Relaxed surfaces of TaNb29O31 (P4)

Miller indices refer to the conventional cell with roughly a = 13.3 Å, c = 4.2 Å. A slab's termination, or an adsorbate's site, needn't be the most stable one. Unless it was free, the lattice is the bulk crystal's, which may come from another functional.

A (001) slab (87 Nb, 93 O and 3 Ta atoms), relaxed in r2SCAN with the first 92 atoms held:
183
Lattice="13.3369 0 0 0 13.3369 0 0 0 27.2245" pbc="T T F"
O 0 0 11.289
O 6.668 0 11.722
Nb 4.667 0.67 11.737
O 2.682 1.341 11.693
Nb 7.343 1.998 11.738
O 11.996 2.682 11.693
Nb 3.33 3.335 11.736
Nb 10.002 3.33 11.736
O 8.003 4.004 11.721
Nb 6.002 4.669 11.74
Nb 12.667 4.667 11.737
O 4.004 5.334 11.721
Nb 1.998 5.994 11.738
Nb 8.668 6.002 11.74
O 0 6.668 11.722
Nb 4.669 7.334 11.74
Nb 11.339 7.343 11.738
O 9.333 8.003 11.721
Nb 0.67 8.67 11.737
Nb 7.334 8.668 11.74
O 5.334 9.333 11.721
Nb 3.335 10.007 11.736
Nb 10.007 10.002 11.736
O 1.341 10.655 11.693
Nb 5.994 11.339 11.738
O 10.655 11.996 11.693
Nb 8.67 12.667 11.737
Nb 11.229 0.703 11.751
Nb 0.703 2.108 11.751
Nb 12.634 11.229 11.751
Nb 2.108 12.634 11.751
Ta 0 0 13.503
Nb 9.337 1.333 13.84
Nb 5.34 2.669 13.839
Nb 1.333 4 13.84
Nb 10.668 5.34 13.839
Nb 6.668 6.668 13.834
Nb 2.669 7.997 13.839
Nb 12.004 9.337 13.84
Nb 7.997 10.668 13.839
Nb 4 12.004 13.84
O 4.677 0.666 13.86
O 11.362 0.658 13.869
O 0.658 1.975 13.869
O 7.339 2.001 13.86
O 3.338 3.341 13.858
O 9.996 3.338 13.858
O 6.007 4.669 13.859
O 12.671 4.677 13.86
O 2.001 5.998 13.86
O 8.668 6.007 13.859
O 4.669 7.33 13.859
O 11.336 7.339 13.86
O 0.666 8.66 13.86
O 7.33 8.668 13.859
O 3.341 9.999 13.858
O 9.999 9.996 13.858
O 5.998 11.336 13.86
O 12.679 11.362 13.869
O 1.975 12.679 13.869
O 8.66 12.671 13.86
O 0 0 15.532
O 2.682 1.341 15.935
O 11.996 2.682 15.935
O 1.341 10.655 15.935
O 10.655 11.996 15.935
O 6.668 0 15.965
Nb 4.667 0.67 15.979
Nb 11.229 0.703 15.993
Nb 7.343 1.998 15.981
Nb 0.703 2.108 15.993
Nb 3.33 3.335 15.979
Nb 10.002 3.33 15.979
O 8.003 4.004 15.964
Nb 6.002 4.669 15.983
Nb 12.667 4.667 15.979
O 4.004 5.334 15.964
Nb 1.998 5.994 15.981
Nb 8.668 6.002 15.983
O 0 6.668 15.965
Nb 4.669 7.334 15.983
Nb 11.339 7.343 15.981
O 9.333 8.003 15.964
Nb 0.67 8.67 15.979
Nb 7.334 8.668 15.983
O 5.334 9.333 15.964
Nb 3.335 10.007 15.979
Nb 10.007 10.002 15.979
Nb 12.634 11.229 15.993
Nb 5.994 11.339 15.981
Nb 2.108 12.634 15.993
Nb 8.67 12.667 15.979
O 2.7 1.346 7.106
O 11.991 2.7 7.106
O 1.346 10.637 7.106
O 10.637 11.991 7.106
O 6.668 0 7.181
O 8.008 4.008 7.178
O 4.008 5.328 7.178
O 0 6.668 7.181
O 9.329 8.008 7.178
O 5.328 9.329 7.178
Nb 11.303 0.678 7.48
Nb 0.678 2.034 7.48
Nb 12.659 11.303 7.48
Nb 2.034 12.659 7.48
Nb 4.686 0.688 7.565
Nb 7.365 2.001 7.57
Nb 3.362 3.331 7.56
Nb 10.006 3.362 7.56
Nb 6.014 4.668 7.571
Nb 12.649 4.686 7.565
Nb 2.001 5.972 7.57
Nb 8.669 6.014 7.571
Nb 4.668 7.323 7.571
Nb 11.336 7.365 7.57
Nb 0.688 8.65 7.565
Nb 7.323 8.669 7.571
Nb 3.331 9.975 7.56
Nb 9.975 10.006 7.56
Nb 5.972 11.336 7.57
Nb 8.65 12.649 7.565
Ta 0 0 9.186
Nb 9.376 1.327 9.493
Nb 5.354 2.661 9.506
Nb 1.327 3.961 9.493
Nb 10.676 5.354 9.506
Nb 6.668 6.668 9.509
Nb 2.661 7.983 9.506
Nb 12.01 9.376 9.493
Nb 7.983 10.676 9.506
Nb 3.961 12.01 9.493
O 4.684 0.658 9.603
O 11.364 0.658 9.568
O 0.658 1.973 9.568
O 7.357 1.998 9.61
O 3.346 3.343 9.601
O 9.994 3.346 9.601
O 6.01 4.663 9.614
O 12.678 4.684 9.603
O 1.998 5.98 9.61
O 8.673 6.01 9.614
O 4.663 7.327 9.614
O 11.339 7.357 9.61
O 0.658 8.653 9.603
O 7.327 8.673 9.614
O 3.343 9.991 9.601
O 9.991 9.994 9.601
O 5.98 11.339 9.61
O 12.679 11.364 9.568
O 1.973 12.679 9.568
O 8.653 12.678 9.603
Nb 9.356 1.325 17.934
Nb 5.337 2.666 17.919
Nb 1.325 3.981 17.934
Nb 10.671 5.337 17.919
Nb 6.668 6.668 17.918
Nb 2.666 8 17.919
Nb 12.012 9.356 17.934
Nb 8 10.671 17.919
Nb 3.981 12.012 17.934
O 11.44 0.633 18.019
O 4.66 0.663 18.022
O 0.633 1.897 18.019
O 7.342 1.998 18.002
O 3.326 3.33 18.02
O 10.007 3.326 18.02
O 6.003 4.669 18.015
O 12.674 4.66 18.022
O 1.998 5.995 18.002
O 8.668 6.003 18.015
O 4.669 7.334 18.015
O 11.338 7.342 18.002
O 0.663 8.677 18.022
O 7.334 8.668 18.015
O 3.33 10.011 18.02
O 10.011 10.007 18.02
O 5.995 11.338 18.002
O 12.704 11.44 18.019
O 1.897 12.704 18.019
O 8.677 12.674 18.022
Ta 0 0 18.556
O 0 0 20.269

A (001) slab (87 Nb, 93 O and 3 Ta atoms), relaxed in r2SCAN with the first 61 atoms held:
183
Lattice="13.3369 0 0 0 13.3369 0 0 0 25.9651" pbc="T T F"
O 0 0 11.693
O 6.668 0 12.125
Nb 4.667 0.67 12.14
O 2.682 1.341 12.096
Nb 7.343 1.998 12.142
O 11.996 2.682 12.096
Nb 3.33 3.335 12.139
Nb 10.002 3.33 12.139
O 8.003 4.004 12.125
Nb 6.002 4.669 12.143
Nb 12.667 4.667 12.14
O 4.004 5.334 12.125
Nb 1.998 5.994 12.142
Nb 8.668 6.002 12.143
O 0 6.668 12.125
Nb 4.669 7.334 12.143
Nb 11.339 7.343 12.142
O 9.333 8.003 12.125
Nb 0.67 8.67 12.14
Nb 7.334 8.668 12.143
O 5.334 9.333 12.125
Nb 3.335 10.007 12.139
Nb 10.007 10.002 12.139
O 1.341 10.655 12.096
Nb 5.994 11.339 12.142
O 10.655 11.996 12.096
Nb 8.67 12.667 12.14
Nb 11.229 0.703 12.154
Nb 0.703 2.108 12.154
Nb 12.634 11.229 12.154
Nb 2.108 12.634 12.154
Ta 0 0 13.906
Nb 9.337 1.333 14.243
Nb 5.34 2.669 14.243
Nb 1.333 4 14.243
Nb 10.668 5.34 14.243
Nb 6.668 6.668 14.237
Nb 2.669 7.997 14.243
Nb 12.004 9.337 14.243
Nb 7.997 10.668 14.243
Nb 4 12.004 14.243
O 4.677 0.666 14.263
O 11.362 0.658 14.273
O 0.658 1.975 14.273
O 7.339 2.001 14.263
O 3.338 3.341 14.262
O 9.996 3.338 14.262
O 6.007 4.669 14.263
O 12.671 4.677 14.263
O 2.001 5.998 14.263
O 8.668 6.007 14.263
O 4.669 7.33 14.263
O 11.336 7.339 14.263
O 0.666 8.66 14.263
O 7.33 8.668 14.263
O 3.341 9.999 14.262
O 9.999 9.996 14.262
O 5.998 11.336 14.263
O 12.679 11.362 14.273
O 1.975 12.679 14.273
O 8.66 12.671 14.263
O 0 0 6.7
O 2.749 1.37 7.433
O 11.967 2.749 7.433
O 1.37 10.588 7.433
O 10.588 11.967 7.433
O 6.668 0 7.533
O 7.991 3.991 7.529
O 3.991 5.346 7.529
O 0 6.668 7.533
O 9.346 7.991 7.529
O 5.346 9.346 7.529
Nb 11.453 0.631 7.827
Nb 0.631 1.884 7.827
Nb 12.706 11.453 7.827
Nb 1.884 12.706 7.827
Nb 4.662 0.663 7.963
Nb 7.321 2.007 7.984
Nb 3.332 3.327 7.957
Nb 10.01 3.332 7.957
Nb 5.997 4.665 7.97
Nb 12.674 4.662 7.963
Nb 2.007 6.016 7.984
Nb 8.672 5.997 7.97
Nb 4.665 7.34 7.97
Nb 11.33 7.321 7.984
Nb 0.663 8.675 7.963
Nb 7.34 8.672 7.97
Nb 3.327 10.005 7.957
Nb 10.005 10.01 7.957
Nb 6.016 11.33 7.984
Nb 8.675 12.674 7.963
Ta 0 0 9.657
Nb 9.363 1.326 9.886
Nb 5.325 2.662 9.875
Nb 1.326 3.974 9.886
Nb 10.675 5.325 9.875
Nb 6.668 6.668 9.896
Nb 2.662 8.012 9.875
Nb 12.011 9.363 9.886
Nb 8.012 10.675 9.875
Nb 3.974 12.011 9.886
O 4.666 0.659 10.01
O 11.337 0.666 9.967
O 0.666 2 9.967
O 7.335 1.997 10.027
O 3.327 3.339 10.008
O 9.998 3.327 10.008
O 6.001 4.669 10.021
O 12.678 4.666 10.01
O 1.997 6.002 10.027
O 8.668 6.001 10.021
O 4.669 7.336 10.021
O 11.339 7.335 10.027
O 0.659 8.671 10.01
O 7.336 8.668 10.021
O 3.339 10.01 10.008
O 10.01 9.998 10.008
O 6.002 11.339 10.027
O 12.671 11.337 9.967
O 2 12.671 9.967
O 8.671 12.678 10.01
O 0 0 15.832
O 6.668 0 16.322
O 2.647 1.323 16.334
O 12.014 2.647 16.334
O 8.008 3.997 16.313
O 3.997 5.329 16.313
O 0 6.668 16.322
O 9.34 8.008 16.313
O 5.329 9.34 16.313
O 1.323 10.69 16.334
O 10.69 12.014 16.334
Nb 7.348 1.995 16.449
Nb 5.999 4.665 16.436
Nb 1.995 5.989 16.449
Nb 8.672 5.999 16.436
Nb 4.665 7.338 16.436
Nb 11.342 7.348 16.449
Nb 7.338 8.672 16.436
Nb 5.989 11.342 16.449
Nb 4.648 0.642 16.463
Nb 3.302 3.332 16.458
Nb 10.005 3.302 16.458
Nb 12.695 4.648 16.463
Nb 0.642 8.689 16.463
Nb 3.332 10.035 16.458
Nb 10.035 10.005 16.458
Nb 8.689 12.695 16.463
Nb 11.328 0.669 16.566
Nb 0.669 2.009 16.566
Nb 12.668 11.328 16.566
Nb 2.009 12.668 16.566
Nb 6.668 6.668 18.345
Nb 9.318 1.335 18.41
Nb 5.325 2.674 18.354
Nb 1.335 4.018 18.41
Nb 10.663 5.325 18.354
Nb 2.674 8.012 18.354
Nb 12.001 9.318 18.41
Nb 8.012 10.663 18.354
Nb 4.018 12.001 18.41
O 4.675 0.668 18.484
O 7.322 2.007 18.463
O 3.336 3.344 18.482
O 9.993 3.336 18.482
O 6.001 4.67 18.455
O 12.669 4.675 18.484
O 2.007 6.015 18.463
O 8.666 6.001 18.455
O 4.67 7.336 18.455
O 11.33 7.322 18.463
O 0.668 8.662 18.484
O 7.336 8.666 18.455
O 3.344 10.001 18.482
O 10.001 9.993 18.482
O 6.015 11.33 18.463
O 8.662 12.669 18.484
Ta 0 0 18.567
O 11.343 0.664 18.596
O 0.664 1.994 18.596
O 12.673 11.343 18.596
O 1.994 12.673 18.596

A (130) slab (87 Nb, 93 O and 3 Ta atoms), relaxed in r2SCAN with the first 61 atoms held:
183
Lattice="4.2426 0 0 0 42.175 0 0 0 25.5666" pbc="T T F"
Nb 2.109 0.003 11.672
Nb 0.01 2.11 11.676
O 2.129 2.112 11.672
Nb 2.103 4.217 11.677
Nb 0.01 6.325 11.677
O 2.129 6.323 11.681
Nb 2.109 8.432 11.682
Nb 0.006 10.541 11.675
O 2.129 10.542 11.686
Nb 2.11 12.652 11.676
Nb 0.006 14.757 11.676
O 2.128 14.763 11.684
Nb 2.109 16.875 11.68
Nb 0.008 18.986 11.677
O 2.129 18.982 11.678
Nb 2.11 21.088 11.677
Nb 0.02 23.083 11.677
O 2.139 23.223 11.676
Ta 1.773 25.305 11.677
O 3.802 25.305 11.677
O 2.139 27.387 11.677
Nb 0.02 27.527 11.677
Nb 2.11 29.522 11.677
Nb 0.008 31.624 11.677
O 2.129 31.628 11.675
Nb 2.109 33.735 11.673
O 2.128 35.847 11.669
Nb 0.006 35.853 11.677
Nb 2.11 37.958 11.678
Nb 0.006 40.069 11.678
O 2.129 40.068 11.667
Nb 0.02 37.958 13.672
Nb 0.006 -0.001 13.789
O 2.128 0.008 13.784
O 4.234 2.109 13.782
Nb 0.01 4.217 13.784
O 2.129 4.213 13.783
O 4.234 6.323 13.785
Nb 0.008 8.435 13.793
O 2.129 8.433 13.789
O 4.234 10.544 13.786
Nb 0.008 12.653 13.778
O 2.129 12.654 13.783
O 4.234 14.764 13.786
Nb 0.01 16.87 13.787
O 2.129 16.874 13.788
O 4.234 18.978 13.789
Nb 0.006 21.088 13.782
O 2.128 21.08 13.787
O 4.205 23.184 13.797
O 2.139 25.305 13.758
O 4.205 27.425 13.797
Nb 0.006 29.521 13.788
O 2.129 29.532 13.788
O 4.234 31.631 13.786
Nb 0.006 33.741 13.783
O 2.129 33.731 13.784
O 4.205 35.837 13.774
O 2.139 37.958 13.813
O 4.205 40.078 13.774
Nb 0.02 25.305 13.899
O 0.839 11.972 6.093
O 2.074 23.186 6.971
O 2.076 27.418 6.964
O 2.123 2.098 7.137
O 2.131 6.301 7.136
O 2.066 14.75 7.125
O 2.092 18.996 7.085
O 2.115 31.62 7.115
O 2.117 35.837 7.143
O 2.122 40.059 7.148
Nb 0.04 10.674 7.445
Nb 0.001 2.104 7.51
Nb 2.127 4.204 7.523
Nb 0.012 6.314 7.518
O 2.24 10.477 7.45
Ta 1.977 12.677 7.475
Nb 4.175 14.874 7.536
Nb 2.07 16.9 7.521
Nb 4.204 18.98 7.503
Nb 2.081 21.092 7.521
Nb 4.191 23.181 7.485
Nb 2.052 25.304 7.483
Nb 4.193 27.426 7.484
Nb 2.093 29.516 7.516
Nb 4.228 31.631 7.51
Nb 2.115 33.729 7.516
Nb 4.239 35.837 7.51
Nb 2.119 37.951 7.518
Nb 4.24 40.064 7.506
Nb 2.121 42.171 7.515
Nb 2.15 8.416 7.564
Nb 4.16 25.304 9.265
Nb 4.205 16.88 9.446
Nb 4.234 29.485 9.449
Nb 0 37.951 9.445
O 2.126 0.002 9.547
Nb 0.004 4.21 9.457
Nb 0.023 8.439 9.478
O 0.014 10.527 9.537
Nb 0.021 12.66 9.467
O 2.157 12.677 9.543
Nb 4.231 21.119 9.459
Nb 4.241 33.728 9.456
O 4.232 35.836 9.549
O 4.236 40.063 9.547
Nb 0.006 42.169 9.462
O 4.238 2.103 9.554
O 2.126 4.209 9.556
O 0.002 6.314 9.561
O 2.145 8.41 9.579
O 4.212 14.775 9.575
O 2.085 16.903 9.565
O 4.213 18.992 9.554
O 2.11 21.058 9.553
O 4.172 23.209 9.564
O 2.034 25.302 9.61
O 4.175 27.398 9.565
O 2.115 29.555 9.552
O 4.229 31.613 9.553
O 2.12 33.726 9.551
O 2.122 37.956 9.555
O 2.111 2.119 15.84
O 2.119 6.333 15.833
O 2.121 10.548 15.833
O 2.122 14.762 15.832
O 2.123 18.976 15.838
O 2.125 23.186 15.843
O 2.133 27.402 15.842
O 2.156 31.611 15.836
Nb 0.046 31.605 15.949
O 2.24 35.861 15.878
O 3.97 38.217 15.868
O 2.069 40.046 15.868
Nb 2.095 0.026 15.977
Nb 4.226 2.12 15.969
Nb 2.114 4.225 15.959
Nb 4.24 6.333 15.957
Nb 2.119 8.441 15.962
Nb 0 10.547 15.959
Nb 2.116 12.655 15.96
Nb 0.001 14.759 15.954
Nb 2.121 16.868 15.964
Nb 0.003 18.988 15.965
Nb 2.107 21.079 15.969
Nb 0.006 23.192 15.958
Nb 2.109 25.293 15.968
Nb 0.016 27.4 15.954
Nb 2.111 29.502 15.966
Nb 2.115 33.7 15.967
Nb 0.127 35.796 16.041
Ta 1.897 37.923 16.007
Nb 4.195 40.348 15.972
Nb 4.232 0.004 17.937
Nb 4.239 4.231 17.872
Nb 4.241 8.44 17.87
Nb 0.004 12.654 17.87
Nb 4.24 16.867 17.869
Nb 0.005 21.074 17.879
Nb 0.012 25.29 17.871
Nb 0.021 29.496 17.873
Nb 0.053 33.667 17.886
Nb 0.218 37.832 17.933
O 2.104 0.043 18.011
O 4.234 2.141 17.985
O 2.115 4.234 17.973
O 4.239 6.337 17.979
O 2.12 8.441 17.975
O 4.241 10.549 17.978
O 2.121 12.655 17.974
O 4.241 14.761 17.974
O 2.12 16.868 17.976
O 4.241 18.974 17.988
O 2.121 21.077 17.983
O 4.241 23.182 17.98
O 2.124 25.294 17.979
O 0.005 27.401 17.98
O 2.137 29.506 17.979
O 0.028 31.593 17.982
O 2.177 33.684 17.98
O 2.261 37.871 17.971
O 0.016 40.06 17.971
O 0.108 35.764 18.071

A (100) slab (29 Nb, 31 O and 1 Ta atoms), relaxed in r2SCAN with the first 20 atoms held:
61
Lattice="4.2426 0 0 0 13.3369 0 0 0 28.2738" pbc="T T F"
Nb 2.11 1.333 12.153
O 4.234 8.003 12.157
Nb 0.01 6.002 12.822
O 2.129 6.007 12.822
Nb 0.006 12.667 12.82
O 2.129 12.671 12.83
O 4.234 4.004 13.487
Nb 2.109 10.668 13.493
Nb 0.008 1.998 14.147
O 2.129 2.001 14.151
Nb 0.01 8.668 14.155
O 2.129 8.668 14.159
O 4.234 0 14.821
Nb 2.103 6.668 14.821
Nb 0.01 4.669 15.487
O 2.129 4.669 15.483
Nb 0.008 11.339 15.495
O 2.129 11.336 15.491
Nb 2.109 2.669 16.149
O 4.234 9.333 16.155
O 0.748 12.267 7.112
O 2.053 1.774 7.238
Nb 4.183 1.98 7.642
Ta 1.959 0.018 8.194
O 4.24 6.503 8.316
Nb 4.228 4.643 8.813
O 2.249 11.267 8.802
Nb 0.055 11.422 8.802
O 2.11 4.594 8.863
O 4.218 2.627 9.524
Nb 2.133 9.381 9.622
Nb 0.003 0.613 10.076
Nb 0.011 7.324 10.06
O 2.129 7.336 10.076
O 2.139 0.641 10.159
Nb 2.117 5.289 10.747
O 0.007 11.96 10.819
Nb 0.016 9.941 11.436
O 2.119 3.319 11.495
Nb 4.241 3.373 11.485
O 2.139 10.009 11.523
Nb 0.001 0.647 16.829
O 2.122 0.662 16.757
O 2.12 7.333 16.847
Nb 4.241 7.332 16.82
O 4.236 5.32 17.444
Nb 2.118 12.055 17.533
O 2.119 10.012 18.096
Nb 0.001 3.26 18.209
O 2.122 3.256 18.185
Nb 4.24 9.999 18.197
O 4.239 1.314 18.797
Nb 2.119 8.085 18.915
Nb 0 12.675 19.331
Nb 4.241 5.964 19.402
O 2.12 12.694 19.445
O 2.121 6.075 19.544
Nb 2.115 4.152 19.98
O 4.239 10.764 20.128
Nb 4.24 8.87 20.677
O 2.119 8.773 20.839

A (120) slab (58 Nb, 62 O and 2 Ta atoms), relaxed in r2SCAN with the first 47 atoms held:
122
Lattice="4.2426 0 0 0 29.8222 0 0 0 26.5382" pbc="T T F"
Nb 2.109 7.153 11.033
Nb 0.02 24.172 11.215
Nb 0.006 9.243 11.325
O 2.129 9.242 11.336
O 2.139 24.153 11.354
Nb 2.11 11.333 11.624
O 4.205 26.257 11.615
Nb 0.006 13.416 11.922
O 2.128 13.42 11.931
Nb 0.006 28.33 11.927
O 2.128 28.339 11.923
O 4.234 0.598 12.218
Nb 2.109 15.512 12.226
Nb 0.01 2.684 12.518
O 2.129 2.68 12.516
Nb 0.008 17.603 12.521
O 2.129 17.598 12.522
O 4.234 4.768 12.817
Nb 2.11 19.683 12.818
Nb 0.008 6.858 13.124
O 2.129 6.857 13.119
Nb 0.02 21.658 13.1
O 2.139 21.797 13.12
O 4.234 8.947 13.414
Ta 1.773 23.858 13.414
O 3.802 23.858 13.414
Nb 0.008 11.036 13.705
O 2.129 11.036 13.71
O 2.139 25.918 13.709
Nb 0.02 26.058 13.729
O 4.234 13.125 14.012
Nb 2.11 28.032 14.011
Nb 0.008 0.291 14.308
O 2.129 0.295 14.307
Nb 0.01 15.21 14.31
O 2.129 15.213 14.313
Nb 2.109 2.382 14.603
O 4.234 17.296 14.61
Nb 0.006 4.477 14.907
O 2.128 4.473 14.898
Nb 0.006 19.385 14.902
O 2.128 19.377 14.906
Nb 2.11 6.561 15.205
O 4.205 21.459 15.214
Nb 0.006 8.651 15.504
O 2.129 8.652 15.493
O 2.139 23.563 15.475
O 2.116 14.371 6.665
O 4.237 12.284 7.489
O 4.231 27.083 7.529
Ta 2.117 12.689 7.668
Nb 4.238 14.441 7.82
O 2.121 29.049 7.795
Nb 0.008 29.016 7.875
O 2.119 18.192 7.989
O 4.237 1.291 8.078
Nb 2.116 16.012 8.117
O 2.119 3.323 8.386
Nb 4.238 18.109 8.405
Nb 0 3.299 8.49
O 2.142 22.382 8.601
O 4.239 5.396 8.689
Nb 2.11 20.214 8.691
O 2.118 7.451 9.016
Nb 0.006 22.36 9
Nb 0.001 7.432 9.105
O 4.239 9.527 9.285
Nb 2.102 24.406 9.339
O 2.129 26.486 9.445
Nb 0.011 26.569 9.368
O 2.121 11.682 9.473
Nb 0 11.554 9.648
Nb 2.106 28.637 9.752
O 4.236 13.708 9.885
Nb 0.004 0.937 10.091
Nb 4.239 15.787 10.133
O 2.124 0.894 10.201
O 2.119 15.903 10.174
Nb 2.116 3.002 10.366
O 4.232 17.889 10.436
Nb 0.011 19.991 10.61
Nb 0.001 5.092 10.693
O 2.134 19.944 10.707
O 2.121 5.059 10.815
O 4.174 22.039 10.995
Nb 0.003 23.536 15.695
O 4.193 25.651 15.818
Nb 2.12 10.719 15.864
O 2.123 12.822 16.023
Nb 0.003 12.794 16.132
O 2.133 27.742 16.115
Nb 0.011 27.704 16.203
Nb 2.118 14.888 16.445
O 4.235 29.812 16.414
O 2.123 17.008 16.648
O 2.121 2.049 16.664
Nb 0.003 17.008 16.743
Nb 4.241 2.076 16.8
O 4.236 4.195 17.006
Nb 2.112 19.075 17.147
O 2.121 6.293 17.231
Nb 0.004 6.36 17.238
Nb 0.005 21.126 17.248
O 2.129 21.187 17.405
Nb 2.109 23.265 17.524
O 0 8.363 17.558
Nb 0.004 10.438 17.75
Nb 0.002 25.343 17.834
O 2.123 10.432 17.852
Nb 2.115 27.448 18.121
O 0 12.495 18.153
O 2.137 25.312 18.232
Nb 0.001 14.537 18.315
O 2.12 14.567 18.432
Nb 4.241 29.507 18.447
Nb 2.121 1.755 18.669
O 4.235 16.574 18.766
O 2.122 29.432 18.841
Nb 4.242 3.734 18.948
Nb 0.008 18.535 18.995
O 2.119 18.673 19.142
O 2.121 3.625 19.4
